Relaxed structures: F-43m GaP(100) on P63mc ZnO(11-20)

2 cells of GaP(100) on 1 of ZnO(11-20), with [001] along [0001]; the film is strained by +3.0% and −4.3% in the plane and +0.8% along its normal. The learned potential PET-MAD placed the film on the substrate, for up to three pairs of terminations. DFT then relaxed up to 6 Å on each side of the interface, with the rest of the substrate held and the rest of the film rigid, and the same atoms of each slab alone.

The interface (14 Ga, 28 O, 14 P and 28 Zn atoms), relaxed in r2SCAN+rVV10:
84
Lattice="5.2019 0 0 0 5.5981 0 0 0 53.76" pbc="T T F"
O 3.242 0.98 6.955
O 0.642 4.628 6.958
Zn 5.065 0.711 7.201
Zn 2.465 4.895 7.203
Zn 2.601 1.911 8.526
Zn 0 3.692 8.524
O 0.631 1.843 8.577
O 3.232 3.761 8.576
O 3.218 0.95 10.173
Zn 5.193 0.916 10.207
O 0.618 4.651 10.174
Zn 2.592 4.683 10.209
O 0.627 1.866 11.796
Zn 2.603 1.866 11.796
Zn 0.002 3.732 11.796
O 3.228 3.732 11.796
Zn 0.002 0.933 13.412
O 3.228 0.933 13.412
O 0.627 4.665 13.412
Zn 2.603 4.665 13.412
O 0.627 1.866 15.028
Zn 2.603 1.866 15.028
Zn 0.002 3.732 15.028
O 3.228 3.732 15.028
Zn 0.002 0.933 16.644
O 3.228 0.933 16.644
O 0.627 4.665 16.644
Zn 2.603 4.665 16.644
O 0.627 1.866 18.26
Zn 2.603 1.866 18.26
Zn 0.002 3.732 18.26
O 3.228 3.732 18.26
Zn 0.002 0.933 19.876
O 3.228 0.933 19.876
O 0.627 4.665 19.876
Zn 2.603 4.665 19.876
O 0.627 1.866 21.492
Zn 2.603 1.866 21.492
Zn 0.002 3.732 21.492
O 3.228 3.732 21.492
O 3.224 0.935 23.103
Zn 5.196 0.916 23.09
O 0.624 4.652 23.114
Zn 2.597 4.671 23.099
O 0.631 1.855 24.67
Zn 2.593 1.896 24.704
Zn 0.005 3.709 24.736
O 3.226 3.762 24.733
Zn 0.035 0.91 26.321
O 3.267 1.001 26.321
Zn 2.57 4.764 26.27
O 0.606 4.625 26.373
O 0.776 1.875 27.766
Zn 2.657 1.992 27.911
Zn 5.2 3.608 27.974
O 3.204 3.961 28.001
Ga 2.445 4.982 29.395
P 3.525 1.269 30.063
P 0.652 3.895 30.221
Ga 2.05 2.452 31.491
Ga 4.714 5.404 31.564
P 3.326 3.959 32.851
P 0.755 1.178 32.956
Ga 4.625 2.594 34.27
Ga 2.058 5.34 34.274
P 3.345 1.165 35.643
P 0.744 3.964 35.643
Ga 2.044 2.564 37.013
Ga 4.645 5.363 37.013
P 0.744 1.165 38.383
P 3.345 3.964 38.383
Ga 4.645 2.564 39.753
Ga 2.044 5.363 39.753
P 3.345 1.165 41.123
P 0.744 3.964 41.123
Ga 2.05 2.567 42.498
Ga 4.646 5.364 42.487
P 0.735 1.172 43.85
P 3.353 3.967 43.855
Ga 2.04 5.369 45.229
Ga 4.644 2.565 45.262
P 3.144 1.343 46.701
P 0.939 3.795 46.701
Ga 4.635 5.362 46.832

The strained slab of F-43m GaP(100) alone (14 Ga and 14 P atoms), relaxed in r2SCAN+rVV10:
28
Lattice="5.2019 0 0 0 5.5981 0 0 0 30.24" pbc="T T F"
Ga 2.043 5.354 6.59
P 3.545 1.326 6.8
P 0.543 3.783 6.801
Ga 2.045 2.555 8.24
Ga 4.645 5.354 8.279
P 0.753 1.16 9.647
P 3.337 3.948 9.647
Ga 4.646 2.554 11.013
Ga 2.045 5.353 11.016
P 3.346 1.154 12.384
P 0.745 3.953 12.384
Ga 2.046 2.553 13.754
Ga 4.647 5.352 13.754
P 0.745 1.154 15.124
P 3.346 3.953 15.124
Ga 4.647 2.553 16.494
Ga 2.046 5.352 16.494
P 3.346 1.154 17.864
P 0.745 3.953 17.864
Ga 2.051 2.556 19.239
Ga 4.648 5.353 19.228
P 0.736 1.161 20.591
P 3.355 3.956 20.596
Ga 4.645 2.554 22.003
Ga 2.042 5.358 21.97
P 3.146 1.332 23.442
P 0.941 3.784 23.441
Ga 4.637 5.351 23.573

The interface (14 Ga, 28 O, 14 P and 28 Zn atoms), relaxed in r2SCAN+rVV10:
84
Lattice="5.2019 0 0 0 5.5981 0 0 0 56" pbc="T T F"
O 3.242 0.98 7.184
O 0.642 4.628 7.187
Zn 5.065 0.711 7.43
Zn 2.465 4.895 7.432
O 0.631 1.843 8.806
Zn 2.601 1.911 8.755
Zn 0 3.692 8.753
O 3.232 3.761 8.805
O 3.218 0.95 10.402
Zn 5.193 0.916 10.436
O 0.618 4.651 10.403
Zn 2.592 4.683 10.437
O 0.627 1.866 12.025
Zn 2.603 1.866 12.025
Zn 0.002 3.732 12.025
O 3.228 3.732 12.025
Zn 0.002 0.933 13.641
O 3.228 0.933 13.641
O 0.627 4.665 13.641
Zn 2.603 4.665 13.641
O 0.627 1.866 15.257
Zn 2.603 1.866 15.257
Zn 0.002 3.732 15.257
O 3.228 3.732 15.257
Zn 0.002 0.933 16.873
O 3.228 0.933 16.873
O 0.627 4.665 16.873
Zn 2.603 4.665 16.873
O 0.627 1.866 18.489
Zn 2.603 1.866 18.489
Zn 0.002 3.732 18.489
O 3.228 3.732 18.489
Zn 0.002 0.933 20.105
O 3.228 0.933 20.105
O 0.627 4.665 20.105
Zn 2.603 4.665 20.105
O 0.627 1.866 21.721
Zn 2.603 1.866 21.721
Zn 0.002 3.732 21.721
O 3.228 3.732 21.721
Zn 5.199 0.931 23.329
O 3.226 0.955 23.344
O 0.618 4.667 23.324
Zn 2.592 4.687 23.341
O 0.65 1.883 24.914
Zn 2.615 1.934 24.946
Zn 5.146 3.718 24.906
O 3.166 3.821 25.037
Zn 0.116 0.937 26.546
O 3.363 1.022 26.499
O 0.515 4.623 26.507
Zn 2.547 4.778 26.633
O 0.972 1.83 28.105
Zn 0.327 3.668 28.242
Zn 2.915 1.506 28.337
P 2.092 4.961 29.068
O 4.208 2.524 29.442
Ga 0.509 1.206 29.962
Ga 3.245 3.731 30.58
P 4.582 5.311 31.609
P 1.781 2.345 31.675
Ga 3.165 0.984 33
Ga 0.582 3.855 33.021
P 4.45 2.435 34.363
P 1.886 5.214 34.407
Ga 0.568 1.025 35.755
Ga 3.169 3.824 35.755
P 1.868 2.424 37.125
P 4.469 5.223 37.125
Ga 3.169 1.025 38.495
Ga 0.568 3.824 38.495
P 4.469 2.424 39.865
P 1.868 5.223 39.865
Ga 0.568 1.025 41.235
Ga 3.169 3.824 41.235
P 1.869 2.423 42.584
P 4.467 5.227 42.613
Ga 3.158 1.054 43.972
Ga 0.576 3.796 43.959
P 1.864 5.217 45.318
P 4.471 2.43 45.39
Ga 0.259 0.692 46.645
Ga 3.483 4.157 46.654
P 4.42 5.28 48.345

The strained slab of F-43m GaP(100) alone (14 Ga and 14 P atoms), relaxed in r2SCAN+rVV10:
28
Lattice="5.2019 0 0 0 5.5981 0 0 0 33.6" pbc="T T F"
P 1.771 5.24 6.941
Ga 0.791 0.69 8.636
Ga 2.751 4.192 8.636
P 1.771 2.441 9.891
P 4.372 5.239 9.979
Ga 3.073 1.065 11.323
Ga 0.47 3.817 11.323
P 4.373 2.44 12.699
P 1.772 5.239 12.686
Ga 0.472 1.041 14.06
Ga 3.073 3.84 14.06
P 1.773 2.441 15.43
P 4.374 5.24 15.43
Ga 3.073 1.041 16.8
Ga 0.472 3.84 16.8
P 4.374 2.441 18.171
P 1.773 5.24 18.171
Ga 0.472 1.041 19.541
Ga 3.073 3.84 19.541
P 1.774 2.439 20.89
P 4.371 5.243 20.918
Ga 3.062 1.07 22.278
Ga 0.48 3.812 22.265
P 1.768 5.233 23.624
P 4.376 2.446 23.696
Ga 0.164 0.708 24.951
Ga 3.388 4.174 24.96
P 4.325 5.296 26.651
